Relaxed point defects in RuMg4Br4Cl6 (C2/m)

Each is one defect in a periodic cell, named by the atoms that it adds and removes. Nearby atoms may have rearranged, and its site needn't be the most stable one. Unless it was free, the lattice is the bulk crystal's, which may come from another functional.

Br in place of one Ru atom (Br17Cl24Mg16Ru3, charge -2, atomic moments summing to 0.8 μB), relaxed in r2SCAN+rVV10:
60
Lattice="-6.326 7.3872 5.9346 -6.326 -7.3872 5.9346 3.1937 -1.8468 11.9105" pbc="T T T"
Cl -2.078 0.017 4.623
Mg -3.104 -1.87 5.955
Mg 0.014 -0.002 5.97
Mg -3.083 1.866 6.014
Ru -6.413 0.001 6.151
Br -7.367 -5.452 7.218
Br -7.347 5.473 7.231
Cl -1.055 -1.823 7.304
Br -4.339 -3.705 7.369
Cl -1.005 1.812 7.379
Br -4.313 3.708 7.412
Br -7.489 -1.869 7.548
Br -4.264 -0.01 7.522
Br -7.461 1.867 7.576
Br 0.858 -1.849 10.139
Cl -2.191 -3.716 10.472
Cl -2.182 0.014 10.476
Cl -5.293 -5.526 10.587
Cl -8.35 -3.702 10.647
Cl -5.255 -1.843 10.59
Cl -8.26 -0.018 10.598
Cl -5.264 1.828 10.574
Cl -8.376 3.683 10.594
Cl -5.284 5.531 10.58
Mg 0.067 -3.623 11.748
Mg 0.054 -0.07 11.741
Mg -3.139 -1.853 11.844
Mg -9.765 -1.661 11.828
Mg -9.772 1.655 11.811
Mg -3.165 -5.524 11.869
Mg -3.177 1.835 11.852
Mg -6.326 3.664 11.93
Mg -6.298 -3.665 11.969
Mg -6.314 -0.008 12.058
Cl -1.053 -5.409 13.146
Cl -1.073 1.755 13.113
Cl -4.224 -7.367 13.24
Cl -1.059 -1.844 13.173
Cl -4.193 3.682 13.233
Cl -4.154 -3.694 13.254
Cl -7.235 -1.901 13.343
Cl -4.14 -0.015 13.261
Cl -7.26 1.9 13.303
Br -10.094 0.001 13.781
Br -2.073 -6.517 15.999
Br -2.029 2.827 16.029
Br -5.275 -5.422 16.287
Br -5.242 1.732 16.318
Cl -8.483 -3.657 16.47
Br -2.176 -3.468 16.529
Br -5.24 -1.835 16.493
Br -2.153 -0.214 16.559
Cl -8.41 -0.027 16.593
Ru -3.221 -5.378 17.801
Ru -3.194 1.694 17.832
Mg -6.404 -3.701 17.896
Mg -9.518 -1.847 17.861
Mg -6.371 0.021 17.964
Cl -7.453 -1.873 19.252
Br -8.404 -1.834 22.737

Mg in place of one Cl atom (Br16Cl23Mg17Ru4, charge +1), loosely relaxed in r2SCAN+rVV10:
60
Lattice="-6.326 7.3872 5.9346 -6.326 -7.3872 5.9346 3.1937 -1.8468 11.9105" pbc="T T T"
Cl -2.046 0.012 4.584
Mg -3.081 -1.861 5.922
Mg 0.054 -0.008 5.951
Mg -3.017 1.845 5.968
Br -7.341 -5.542 7.326
Br -7.35 -1.83 7.303
Cl -1 -1.843 7.301
Br -7.356 1.845 7.279
Cl -0.971 1.846 7.325
Br -7.35 5.52 7.304
Br -4.253 -3.693 7.403
Br -4.272 0.009 7.372
Br -4.269 3.685 7.373
Br 1.109 -1.859 10.412
Cl -5.254 -5.54 10.528
Cl -8.373 -3.7 10.521
Cl -2.12 -3.681 10.518
Cl -5.258 -1.841 10.509
Cl -8.359 0.002 10.515
Cl -2.144 -0.001 10.51
Cl -5.263 1.841 10.51
Cl -8.369 3.681 10.511
Cl -5.253 5.533 10.523
Mg -3.196 -1.816 11.838
Mg -3.202 1.813 11.84
Mg -3.17 -5.539 11.854
Mg -6.279 -3.697 11.878
Mg -0.082 -3.629 11.924
Mg -9.412 -1.828 11.854
Mg -6.245 0.001 11.863
Mg -0.035 -0.003 11.881
Mg -9.419 1.839 11.864
Mg -6.294 3.698 11.88
Cl -4.167 -7.392 13.216
Cl -1.062 -5.521 13.218
Cl -4.183 -3.675 13.218
Cl -7.313 -1.847 13.235
Cl -7.309 1.839 13.239
Cl -4.191 3.676 13.217
Cl -1.117 -1.811 13.261
Br -10.58 -0.004 13.344
Cl -1.117 1.81 13.257
Mg -4.211 0.002 14.404
Br -5.218 -5.535 16.348
Br -5.194 -1.823 16.268
Br -2.134 -0.001 16.344
Br -5.196 1.819 16.273
Br -2.122 -7.39 16.409
Cl -8.449 -3.714 16.45
Br -2.11 -3.705 16.386
Cl -8.437 -0.002 16.437
Br -2.112 3.702 16.385
Ru -3.13 -5.537 17.821
Mg -9.496 -1.855 17.786
Ru -3.131 -1.853 17.788
Ru -3.13 1.85 17.79
Ru -3.129 5.533 17.823
Mg -6.408 -3.76 17.854
Mg -6.414 -0.004 17.859
Cl -7.39 -1.873 19.154

Mg in place of one Cl atom (Br16Cl23Mg17Ru4, charge +3), loosely relaxed in r2SCAN+rVV10:
60
Lattice="-6.326 7.3872 5.9346 -6.326 -7.3872 5.9346 3.1937 -1.8468 11.9105" pbc="T T T"
Cl -2.027 0.039 4.644
Mg -3.063 -1.869 5.935
Mg 0.082 -0.019 5.962
Mg -2.879 1.845 6.129
Cl -0.98 -1.866 7.309
Br -7.324 -1.804 7.33
Br -7.355 1.832 7.269
Br -7.326 5.497 7.333
Br -7.379 -5.534 7.382
Br -4.257 -3.688 7.428
Br -4.267 0.006 7.4
Br -4.277 3.688 7.416
Cl -8.611 0.001 10.335
Cl -1.97 -3.869 10.396
Cl -5.237 -5.535 10.534
Br 1.063 -1.893 10.451
Cl -5.246 -1.771 10.461
Cl -2.203 0.005 10.473
Cl -5.249 1.778 10.453
Cl -8.388 3.669 10.501
Cl -5.239 5.528 10.514
Cl -8.38 -3.706 10.568
Mg -3.064 -2.073 11.439
Mg -6.577 0.01 11.495
Mg -3.08 2.073 11.451
Mg -6.317 3.706 11.847
Mg -3.17 -5.582 11.864
Mg -6.267 -3.69 11.856
Mg -9.47 -1.838 11.868
Ru 3.157 -1.84 11.918
Mg -0.026 -0.002 11.879
Mg -9.505 1.867 11.853
Mg -0.092 -3.58 12.078
Cl -4.131 -3.574 13.109
Cl -7.253 -1.738 13.13
Cl -7.262 1.739 13.122
Cl -4.159 3.581 13.101
Cl -4.155 -7.4 13.241
Cl -1.295 -1.755 13.205
Cl -1.297 1.76 13.202
Cl -7.184 -5.51 13.338
Cl -1.082 -5.49 13.29
Br -10.591 0.001 13.345
Mg -4.078 -0.012 15.28
Cl -8.305 -3.533 16.319
Br -5.208 -1.914 16.271
Br -5.217 1.892 16.273
Br -2.193 -7.382 16.417
Br -5.244 -5.504 16.395
Br -2.099 -3.73 16.403
Br -1.931 -0.003 16.393
Br -2.144 3.715 16.4
Cl -8.383 -0.005 16.475
Ru -3.1 -1.86 17.784
Mg -9.503 -1.818 17.787
Ru -3.117 1.842 17.792
Ru -3.151 -5.541 17.859
Mg -6.417 -3.813 18
Mg -6.48 -0.005 18.018
Cl -7.418 -1.913 19.209

Mg in place of one Cl atom (Br16Cl23Mg17Ru4, charge +2, atomic moments summing to 0.3 μB), loosely relaxed in r2SCAN+rVV10:
60
Lattice="-6.326 7.3872 5.9346 -6.326 -7.3872 5.9346 3.1937 -1.8468 11.9105" pbc="T T T"
Cl -2.044 0.023 4.6
Mg -3.076 -1.86 5.925
Mg 0.06 -0.011 5.952
Mg -2.967 1.842 6.023
Br -7.351 -5.541 7.348
Cl -0.994 -1.853 7.303
Br -7.337 -1.827 7.325
Br -7.348 1.843 7.286
Br -7.341 5.516 7.329
Br -4.253 -3.69 7.412
Br -4.271 0.013 7.38
Cl -0.933 1.857 7.357
Br -4.275 3.674 7.386
Br 1.09 -1.869 10.429
Cl -8.495 -0.002 10.418
Cl -5.244 -5.532 10.534
Cl -2.041 -3.786 10.45
Cl -8.379 -3.7 10.538
Cl -5.238 -1.795 10.529
Cl -2.186 0 10.545
Cl -5.24 1.796 10.525
Cl -8.374 3.678 10.506
Cl -5.245 5.529 10.522
Mg -3.098 -1.992 11.663
Mg -6.461 0.004 11.685
Mg -3.106 1.99 11.668
Mg -9.468 1.857 11.848
Mg -3.164 -5.571 11.86
Mg -6.28 -3.7 11.876
Ru 3.18 -1.853 11.899
Mg -9.454 -1.84 11.855
Mg -0.023 -0.002 11.893
Mg -6.305 3.706 11.869
Mg -0.067 -3.621 11.982
Cl -4.169 -7.394 13.232
Cl -1.058 -5.513 13.239
Cl -4.158 -3.637 13.185
Cl -7.292 -1.788 13.196
Cl -7.295 1.787 13.191
Cl -1.186 1.798 13.249
Cl -4.171 3.64 13.179
Cl -1.185 -1.799 13.25
Br -10.583 0.002 13.337
Mg -4.175 -0.004 14.708
Br -5.186 -1.84 16.274
Br -5.193 1.828 16.273
Br -2.161 -7.387 16.41
Br -5.226 -5.522 16.371
Br -2.111 -3.711 16.398
Cl -8.372 -3.609 16.38
Cl -8.409 -0.004 16.446
Br -2.113 0 16.363
Br -2.137 3.701 16.387
Ru -3.135 -5.539 17.838
Ru -3.124 -1.858 17.795
Mg -9.494 -1.825 17.789
Ru -3.134 1.854 17.797
Mg -6.394 -3.771 17.912
Mg -6.418 -0.004 17.903
Cl -7.388 -1.883 19.169

Mg in place of one Br atom (Br15Cl24Mg17Ru4, charge +1), loosely relaxed in r2SCAN+rVV10:
60
Lattice="-6.326 7.3872 5.9346 -6.326 -7.3872 5.9346 3.1937 -1.8468 11.9105" pbc="T T T"
Cl -2.085 0.04 4.532
Mg -3.129 -1.835 5.89
Ru -6.364 -0.046 5.986
Mg -0.028 -0.049 5.962
Mg -3.158 1.851 5.972
Ru -6.364 3.744 5.985
Cl -1.056 -1.868 7.277
Cl -1.011 1.854 7.253
Br -7.361 5.677 7.349
Br -4.275 -3.76 7.397
Br -7.364 -1.975 7.353
Br -4.257 -0.036 7.433
Br -7.353 1.849 7.38
Br -4.259 3.737 7.432
Mg -6.506 -5.535 8.091
Cl -5.408 -5.536 10.367
Br 1.112 -1.811 10.375
Cl -8.408 -3.727 10.466
Cl -2.13 -3.687 10.508
Cl -5.274 -1.856 10.516
Cl -8.396 -0.021 10.487
Cl -2.1 0.001 10.535
Cl -5.248 1.838 10.52
Cl -8.396 3.717 10.488
Cl -5.286 5.554 10.513
Mg -9.455 -1.854 11.824
Mg -9.378 1.848 11.781
Mg -3.082 -5.532 11.87
Mg -0.032 -3.667 11.889
Mg -6.342 -3.634 11.897
Mg -3.144 -1.815 11.856
Mg -6.282 0.008 11.862
Mg 0.115 0.001 11.916
Mg -3.141 1.818 11.883
Mg -6.281 3.677 11.859
Cl -4.236 -7.33 13.138
Cl -4.221 -3.735 13.148
Cl -7.385 -1.825 13.216
Cl -1.033 -1.818 13.244
Cl -4.209 -0.018 13.228
Cl -7.343 1.847 13.205
Cl -4.201 3.697 13.211
Cl -1.068 -5.522 13.267
Br -10.605 0.074 13.334
Cl -1.025 1.8 13.266
Br -2.128 -7.382 16.342
Br -5.219 -5.566 16.32
Br -5.223 -1.864 16.381
Cl -8.461 0.015 16.439
Br -5.221 1.858 16.378
Br -2.198 -3.757 16.49
Cl -8.449 -3.715 16.461
Br -2.185 0.001 16.491
Br -2.197 3.763 16.491
Mg -6.38 -3.713 17.844
Mg -9.497 -1.857 17.783
Ru -3.211 -8.979 17.864
Ru -3.213 -5.788 17.865
Mg -6.365 -0.004 17.851
Cl -7.436 -1.845 19.185

Mg in place of one Br atom (Br15Cl24Mg17Ru4, charge +3), loosely relaxed in r2SCAN+rVV10:
60
Lattice="-6.326 7.3872 5.9346 -6.326 -7.3872 5.9346 3.1937 -1.8468 11.9105" pbc="T T T"
Mg -0.077 -0.001 3.024
Cl -1.963 -0.002 4.587
Ru -6.245 -3.692 5.913
Ru -6.261 -0.013 5.883
Ru -6.237 3.71 5.91
Mg -3.103 -1.891 5.979
Mg -3.098 1.897 5.978
Mg 0.081 -0.001 6.293
Br -7.35 -5.526 7.348
Cl -0.99 -1.899 7.339
Br -7.277 -1.847 7.323
Br -7.25 1.844 7.313
Cl -0.992 1.899 7.33
Br -4.193 -3.828 7.413
Br -4.182 0.003 7.384
Br -4.187 3.836 7.412
Br -7.345 5.527 7.351
Cl -5.277 -5.696 10.438
Cl -8.292 -3.801 10.428
Cl -8.293 3.809 10.432
Cl -5.275 5.697 10.442
Cl -2.141 -3.714 10.46
Cl -5.281 -1.86 10.505
Br 1.185 -1.842 10.49
Cl -2.139 -0.004 10.454
Cl -5.274 1.872 10.507
Cl -8.446 0.007 10.562
Mg -9.247 -2.007 11.679
Mg -9.249 2.016 11.683
Mg -0.126 -3.728 11.829
Mg -3.172 -1.843 11.837
Ru -12.606 -0.004 11.835
Mg -0.151 0.042 11.847
Mg -3.151 1.864 11.83
Mg -3.054 -5.573 11.871
Mg -6.269 -3.641 11.912
Mg -6.242 0.006 11.884
Mg -6.264 3.648 11.909
Cl -1.005 -5.559 13.238
Cl -4.184 -3.764 13.152
Cl -1.066 -1.856 13.207
Cl -7.362 -1.826 13.22
Cl -4.17 0.012 13.197
Cl -7.36 1.839 13.221
Cl -1.067 1.871 13.223
Cl -4.182 3.768 13.162
Cl -4.085 -7.397 13.265
Br -5.136 -1.853 16.296
Br -5.132 1.864 16.336
Br -5.146 -5.559 16.352
Cl -8.422 -3.673 16.421
Br -2.066 -3.722 16.387
Cl -8.4 0.001 16.417
Br -2.067 0.021 16.401
Br -2.07 3.731 16.44
Br -2.079 -7.416 16.456
Mg -6.321 -3.678 17.786
Mg -9.349 -1.832 17.805
Mg -6.279 -0.021 17.782
Cl -7.314 -1.837 19.173

Mg in place of one Br atom (Br15Cl24Mg17Ru4, charge -1), loosely relaxed in r2SCAN+rVV10:
60
Lattice="-6.326 7.3872 5.9346 -6.326 -7.3872 5.9346 3.1937 -1.8468 11.9105" pbc="T T T"
Ru -0.241 0.219 0.285
Cl -1.993 0.054 4.508
Mg -3.209 -1.858 5.844
Mg -3.152 1.847 5.881
Mg -0.019 -0.047 5.984
Ru -6.563 -3.893 6.215
Cl -1.085 -1.869 7.265
Br -7.35 -1.837 7.337
Br -7.336 1.842 7.328
Cl -1.01 1.856 7.258
Br -7.335 5.54 7.331
Br -4.31 -3.701 7.449
Br -4.246 -0.003 7.37
Br -4.236 3.701 7.377
Mg -6.637 -5.529 8.176
Cl -5.339 -5.542 10.428
Cl -8.32 -3.752 10.439
Br 1.107 -1.824 10.424
Cl -2.248 0.005 10.426
Cl -2.134 -3.706 10.514
Cl -5.302 -1.851 10.526
Cl -8.417 0.011 10.509
Cl -5.3 1.853 10.521
Cl -8.412 3.689 10.512
Cl -5.284 5.545 10.537
Mg -9.534 -1.833 11.775
Mg -3.109 -1.767 11.813
Mg -9.504 1.849 11.839
Mg -3.117 1.776 11.827
Mg -3.1 -5.522 11.891
Mg -6.334 -3.633 11.91
Mg -0.006 -3.635 11.904
Mg -6.322 0.014 11.862
Mg -6.321 3.67 11.874
Mg 0.677 0.006 12.258
Cl -4.235 -7.346 13.178
Cl -1.067 -5.53 13.246
Cl -4.218 -3.701 13.159
Cl -7.424 -1.825 13.2
Cl -1.045 -1.786 13.192
Cl -4.244 -0.009 13.213
Cl -7.39 1.843 13.223
Cl -1.044 1.778 13.201
Cl -4.22 3.672 13.194
Br -10.64 0.015 13.381
Br -2.045 -3.579 16.266
Br -5.243 -1.856 16.343
Br -5.234 1.855 16.345
Br -2.043 3.575 16.272
Br -5.222 -5.554 16.364
Br -2.113 -0.002 16.363
Br -2.188 -7.382 16.494
Cl -8.466 -3.689 16.455
Cl -8.48 0.012 16.458
Mg -6.354 -3.747 17.845
Mg -9.497 -1.869 17.81
Ru -3.143 -1.864 17.808
Mg -6.344 -0.003 17.827
Ru -3.142 1.857 17.815
Cl -7.426 -1.844 19.164

Mg in place of one Br atom (Br15Cl24Mg17Ru4, charge +2, atomic moments summing to 0.7 μB), loosely relaxed in r2SCAN+rVV10:
60
Lattice="-6.326 7.3872 5.9346 -6.326 -7.3872 5.9346 3.1937 -1.8468 11.9105" pbc="T T T"
Mg 0.23 0 2.855
Cl -1.876 0 4.516
Ru -6.277 -3.699 5.928
Mg -3.085 -1.887 5.925
Ru -6.262 0.008 5.877
Mg -3.084 1.889 5.929
Ru -6.267 3.68 5.925
Mg 0.066 -0.002 6.204
Cl -0.986 -1.895 7.298
Br -7.281 -1.826 7.305
Br -4.17 -0.001 7.348
Br -7.272 1.825 7.322
Cl -0.984 1.894 7.301
Br -7.373 -5.479 7.381
Br -4.219 -3.766 7.425
Br -4.21 3.776 7.427
Br -7.354 5.478 7.37
Cl -5.236 -5.671 10.435
Br 1.096 -1.841 10.424
Cl -5.231 5.671 10.434
Cl -8.307 -3.752 10.454
Cl -2.146 -3.713 10.469
Cl -5.287 -1.846 10.513
Cl -2.154 0.008 10.46
Cl -5.277 1.859 10.514
Cl -8.305 3.756 10.454
Cl -8.453 0.007 10.603
Mg -0.076 -3.681 11.813
Mg -9.327 -1.974 11.753
Mg -3.166 -1.837 11.835
Mg -0.104 -0.002 11.822
Mg -3.148 1.856 11.834
Mg -9.327 1.983 11.758
Mg -3.053 -5.558 11.871
Mg -6.289 -3.627 11.906
Mg -6.266 0.007 11.895
Mg -6.282 3.634 11.907
Ru -12.548 0.008 12.003
Cl -4.108 -7.391 13.231
Cl -1.004 -5.546 13.218
Cl -4.199 -3.748 13.151
Cl -1.091 -1.853 13.215
Cl -7.377 -1.818 13.246
Cl -4.186 0.009 13.202
Cl -7.375 1.828 13.25
Cl -1.065 1.854 13.205
Cl -4.189 3.753 13.159
Br -5.151 -5.548 16.348
Br -5.141 -1.857 16.304
Br -5.135 1.861 16.335
Cl -8.424 -3.676 16.421
Br -2.073 -3.721 16.395
Cl -8.407 -0.002 16.413
Br -2.057 0.024 16.385
Br -2.066 -7.437 16.509
Br -2.075 3.745 16.514
Mg -6.318 -3.689 17.792
Mg -9.358 -1.839 17.806
Mg -6.277 -0.012 17.786
Cl -7.323 -1.837 19.169

Ru in place of one Cl atom (Br16Cl23Mg16Ru5, charge +1), loosely relaxed in r2SCAN+rVV10:
60
Lattice="-6.326 7.3872 5.9346 -6.326 -7.3872 5.9346 3.1937 -1.8468 11.9105" pbc="T T T"
Cl -2.112 -0.025 4.575
Mg -0.022 0.037 5.935
Mg -3.139 1.847 5.904
Mg -3.155 -1.817 5.981
Br -7.402 1.884 7.23
Br -7.382 5.511 7.211
Cl -1.066 1.847 7.302
Br -7.36 -5.556 7.36
Br -7.325 -1.835 7.37
Cl -1.112 -1.731 7.378
Br -4.313 0.038 7.422
Br -4.379 3.68 7.369
Br -4.292 -3.706 7.451
Cl -2.157 -3.681 10.41
Br 1.066 -1.795 10.399
Cl -5.335 -5.54 10.474
Cl -8.425 -3.682 10.502
Cl -5.335 5.547 10.534
Cl -5.333 -1.858 10.556
Cl -2.174 -0.024 10.608
Cl -8.352 0.106 10.7
Cl -8.355 3.598 10.709
Cl -5.2 1.846 10.969
Mg -3.199 -5.541 11.741
Mg -0.082 -3.654 11.783
Mg -9.719 1.85 11.791
Mg -6.343 -3.732 11.885
Mg -9.484 -1.88 11.877
Mg -3.212 -1.931 11.856
Ru 3.15 -1.822 11.857
Mg -2.904 1.85 11.933
Mg -0.041 -0.028 11.956
Mg -6.337 -0.162 12.065
Mg -6.33 3.856 12.051
Cl -1.042 -5.549 13.047
Cl -4.211 -7.305 13.158
Cl -4.206 -3.786 13.176
Cl -1.124 -1.905 13.231
Cl -7.46 -1.963 13.309
Br -10.635 -0.007 13.346
Ru -4.974 1.846 13.437
Cl -0.975 1.848 13.355
Cl -4.383 -0.454 13.494
Cl -4.375 4.146 13.482
Br -5.184 1.853 16.051
Br -2.242 -7.36 16.301
Br -5.242 -1.919 16.335
Cl -8.479 -0.01 16.331
Br -2.119 -0.047 16.34
Br -5.271 -5.535 16.389
Br -2.132 -3.716 16.424
Br -2.119 3.738 16.354
Cl -8.492 -3.673 16.535
Mg -6.397 -0.044 17.693
Ru -3.17 1.831 17.675
Ru -3.171 -5.551 17.84
Mg -9.534 -1.765 17.768
Ru -3.165 -1.844 17.812
Mg -6.349 -3.667 17.901
Cl -7.444 -1.788 19.155

Ru in place of one Cl atom (Br16Cl23Mg16Ru5, charge +3), loosely relaxed in r2SCAN+rVV10:
60
Lattice="-6.326 7.3872 5.9346 -6.326 -7.3872 5.9346 3.1937 -1.8468 11.9105" pbc="T T T"
Cl -2.104 -0.015 4.374
Mg -3.175 1.846 5.642
Mg -3.052 -1.795 5.834
Mg -0.045 0.061 5.808
Ru -6.277 -3.636 6.174
Cl -1.137 1.939 7.041
Br -4.257 3.73 7.126
Cl -0.995 -1.795 7.182
Br -7.357 1.931 7.23
Br -4.226 0.105 7.263
Br -7.345 5.545 7.28
Br -4.106 -3.631 7.436
Br -7.07 -1.643 7.542
Br -6.947 -5.64 7.562
Cl -8.53 -3.766 9.98
Cl -8.447 0.061 10.311
Cl -5.234 -5.515 10.431
Cl -5.246 -1.839 10.434
Cl -8.428 3.728 10.389
Cl -5.232 5.603 10.43
Cl -2.173 -3.649 10.517
Br 1.041 -1.801 10.474
Cl -5.216 1.851 10.454
Cl -2.181 0.069 10.71
Mg -9.501 -1.791 11.597
Mg -6.281 -3.695 11.716
Mg -6.38 -0.01 11.729
Mg -6.335 3.738 11.715
Mg -9.383 1.882 11.773
Mg -3.215 -5.476 11.861
Mg -0.113 -3.756 11.895
Mg -3.284 -1.92 11.922
Mg -0.261 -0.358 12.102
Mg -3.425 1.666 12.083
Cl -7.461 -1.915 12.951
Cl -7.319 1.862 13.101
Cl -4.195 3.782 13.05
Cl -1.141 -5.551 13.246
Cl -4.331 -3.719 13.232
Br -10.528 -0.021 13.216
Cl -4.374 -7.214 13.282
Cl -4.407 -0.125 13.294
Cl -1.246 -2.058 13.399
Cl -1.378 2.299 13.425
Br -2.259 0.022 16.242
Br -5.309 1.91 16.231
Br -5.314 -1.841 16.331
Br -2.262 3.812 16.293
Cl -8.541 0.014 16.43
Br -2.215 -7.254 16.469
Br -2.218 -3.739 16.456
Br -5.326 -5.527 16.838
Mg -6.433 0.12 17.74
Ru -3.202 1.903 17.674
Ru -3.181 -9.176 17.836
Ru -3.161 -1.791 17.782
Mg -9.697 -1.543 17.924
Mg -6.14 -3.332 18.173
Cl -7.534 -1.689 19.168
Ru -5.47 -5.83 19.344

Ru in place of one Cl atom (Br16Cl23Mg16Ru5, charge -1), loosely relaxed in r2SCAN+rVV10:
60
Lattice="-6.326 7.3872 5.9346 -6.326 -7.3872 5.9346 3.1937 -1.8468 11.9105" pbc="T T T"
Cl -2.101 -0.044 4.582
Mg -3.144 -1.92 5.938
Mg -3.149 1.747 5.939
Mg -0.007 0.002 5.956
Br -7.302 5.446 7.216
Br -7.227 -5.75 7.273
Cl -1.045 -1.868 7.278
Br -7.409 1.812 7.3
Cl -1.053 1.83 7.297
Br -4.274 3.627 7.327
Br -4.239 -3.808 7.4
Br -7.507 -2.198 7.429
Br -4.356 -0.108 7.42
Br 1.11 -1.843 10.405
Cl -5.289 -5.499 10.538
Cl -8.331 -3.769 10.507
Cl -2.168 -3.581 10.535
Cl -8.342 -0.066 10.455
Cl -5.331 1.872 10.523
Cl -8.421 3.683 10.48
Cl -5.317 5.587 10.508
Cl -5.189 -1.804 10.59
Cl -2.066 0.208 10.848
Mg -0.045 -3.603 11.829
Mg -9.402 -1.913 11.771
Mg -9.42 1.775 11.781
Mg -6.288 3.654 11.829
Mg -3.18 -5.468 11.858
Mg -6.256 -3.666 11.921
Mg -6.22 0.076 11.867
Mg -3.101 -1.709 11.993
Mg -0.106 0.456 12.459
Mg -2.607 2.069 12.621
Cl -4.246 -7.317 13.2
Cl -1.085 -5.46 13.188
Cl -7.338 -1.846 13.204
Br -10.545 -0.128 13.242
Cl -7.382 1.838 13.218
Cl -4.193 -3.661 13.26
Cl -1.027 -1.862 13.341
Cl -4.269 3.812 13.265
Cl -4.208 0.075 13.354
Br -1.956 3.321 16.036
Br -2.09 -7.465 16.322
Br -5.308 -1.892 16.332
Br -5.251 1.826 16.287
Br -5.216 -5.622 16.362
Br -2.191 -3.779 16.439
Cl -8.606 -3.615 16.448
Br -2.174 -0.192 16.417
Cl -8.524 0.099 16.388
Mg -6.56 -3.677 17.748
Ru -3.142 1.752 17.727
Ru -3.097 5.402 17.713
Ru -3.14 -5.658 17.832
Mg -9.544 -1.772 17.781
Mg -6.43 0.052 17.765
Ru -3.284 -1.996 17.869
Cl -7.503 -1.631 19.14
Ru -6.6 -4.869 20.055

Ru in place of one Cl atom (Br16Cl23Mg16Ru5, charge -3), loosely relaxed in r2SCAN+rVV10:
60
Lattice="-6.326 7.3872 5.9346 -6.326 -7.3872 5.9346 3.1937 -1.8468 11.9105" pbc="T T T"
Cl -2.051 -0.034 4.514
Mg -3.188 1.82 5.798
Mg -3.149 -1.85 5.9
Ru -6.27 0.029 5.901
Mg 0.017 -0.007 5.896
Cl -1.022 -1.852 7.233
Br -7.285 1.899 7.248
Cl -1.03 1.851 7.202
Br -7.269 5.483 7.229
Br -4.222 3.699 7.297
Br -7.471 -5.467 7.383
Br -4.254 -3.691 7.425
Br -7.401 -1.859 7.377
Br -4.181 0.029 7.386
Cl -8.372 -3.701 10.439
Cl -8.408 0.038 10.449
Cl -5.261 -5.539 10.482
Cl -2.15 -3.709 10.472
Cl -5.251 -1.859 10.497
Br 1.097 -1.785 10.466
Cl -5.33 1.851 10.506
Cl -8.408 3.705 10.487
Cl -5.25 5.548 10.504
Cl -2.147 -0.045 10.609
Mg -9.545 -1.797 11.723
Mg -3.147 -5.54 11.83
Mg -6.296 -3.68 11.839
Mg 0.01 -3.65 11.818
Ru -12.602 -0.021 11.847
Mg -6.288 0.05 11.79
Mg -9.485 1.851 11.828
Mg -6.274 3.643 11.803
Mg -3.137 -1.82 11.87
Mg -0.271 0.267 12.24
Mg -2.695 1.848 13.012
Cl -7.378 -1.839 13.117
Cl -4.23 -7.358 13.177
Cl -1.056 -5.535 13.162
Cl -4.222 -3.718 13.179
Cl -7.384 1.854 13.2
Cl -1.126 -2.022 13.278
Cl -4.325 -0.094 13.275
Br -10.527 -0.012 13.329
Cl -4.319 3.787 13.289
Ru -0.547 1.838 14.361
Br -1.973 3.524 16.024
Br -2.003 0.074 16.096
Br -5.236 1.842 16.248
Br -2.15 -7.373 16.411
Br -5.26 -5.536 16.393
Br -2.133 -3.707 16.401
Br -5.232 -1.908 16.407
Cl -8.476 0.012 16.415
Cl -8.467 -3.654 16.572
Ru -3.095 1.84 17.668
Ru -3.161 -5.533 17.843
Mg -9.458 -1.872 17.817
Mg -6.319 -0.04 17.762
Mg -6.57 -3.959 18.221
Cl -7.451 -1.662 19.225

Ru in place of one Cl atom (Br16Cl23Mg16Ru5, charge +2, atomic moments summing to 0.9 μB), loosely relaxed in r2SCAN+rVV10:
60
Lattice="-6.326 7.3872 5.9346 -6.326 -7.3872 5.9346 3.1937 -1.8468 11.9105" pbc="T T T"
Cl -2.089 0.004 4.375
Mg -3.194 1.862 5.64
Mg -3.072 -1.786 5.804
Mg -0.048 0.07 5.81
Ru -6.244 -3.61 6.108
Cl -1.137 1.943 7.055
Cl -1.004 -1.782 7.168
Br -7.345 1.933 7.234
Br -4.266 3.731 7.156
Br -4.2 0.115 7.262
Br -7.351 5.556 7.292
Br -4.075 -3.615 7.405
Br -6.949 -5.556 7.592
Br -7.021 -1.659 7.56
Cl -8.569 -3.745 10.024
Cl -8.441 0.059 10.321
Cl -5.247 -1.846 10.449
Br 1.059 -1.835 10.425
Cl -8.407 3.738 10.367
Cl -5.217 5.617 10.438
Cl -5.226 -5.51 10.452
Cl -2.17 -3.663 10.522
Cl -5.207 1.853 10.457
Cl -2.196 0.038 10.703
Mg -9.531 -1.794 11.602
Mg -6.303 -3.695 11.72
Mg -6.39 -0.012 11.727
Mg -6.348 3.751 11.705
Mg -9.403 1.897 11.755
Mg -3.207 -5.478 11.877
Mg -0.08 -3.77 11.881
Mg -3.279 -1.922 11.926
Mg -0.221 -0.415 12.045
Mg -3.42 1.665 12.086
Cl -7.468 -1.91 12.961
Cl -7.323 1.869 13.086
Cl -4.257 3.791 13.059
Cl -1.125 -5.559 13.235
Cl -4.339 -3.715 13.235
Br -10.519 0.002 13.22
Cl -4.375 -7.211 13.296
Cl -4.419 -0.124 13.293
Cl -1.238 -2.081 13.374
Cl -1.469 2.404 13.371
Br -2.256 0.045 16.217
Br -5.308 1.875 16.224
Br -2.263 3.808 16.27
Br -2.195 -7.273 16.448
Br -2.183 -3.695 16.404
Br -5.312 -1.891 16.361
Cl -8.539 0.005 16.451
Br -5.352 -5.577 16.885
Ru -3.199 1.92 17.678
Ru -3.167 -9.175 17.831
Ru -3.132 -1.788 17.779
Mg -6.406 0.086 17.751
Mg -9.686 -1.551 17.962
Mg -6.077 -3.394 18.258
Cl -7.518 -1.691 19.176
Ru -5.638 -5.893 19.379
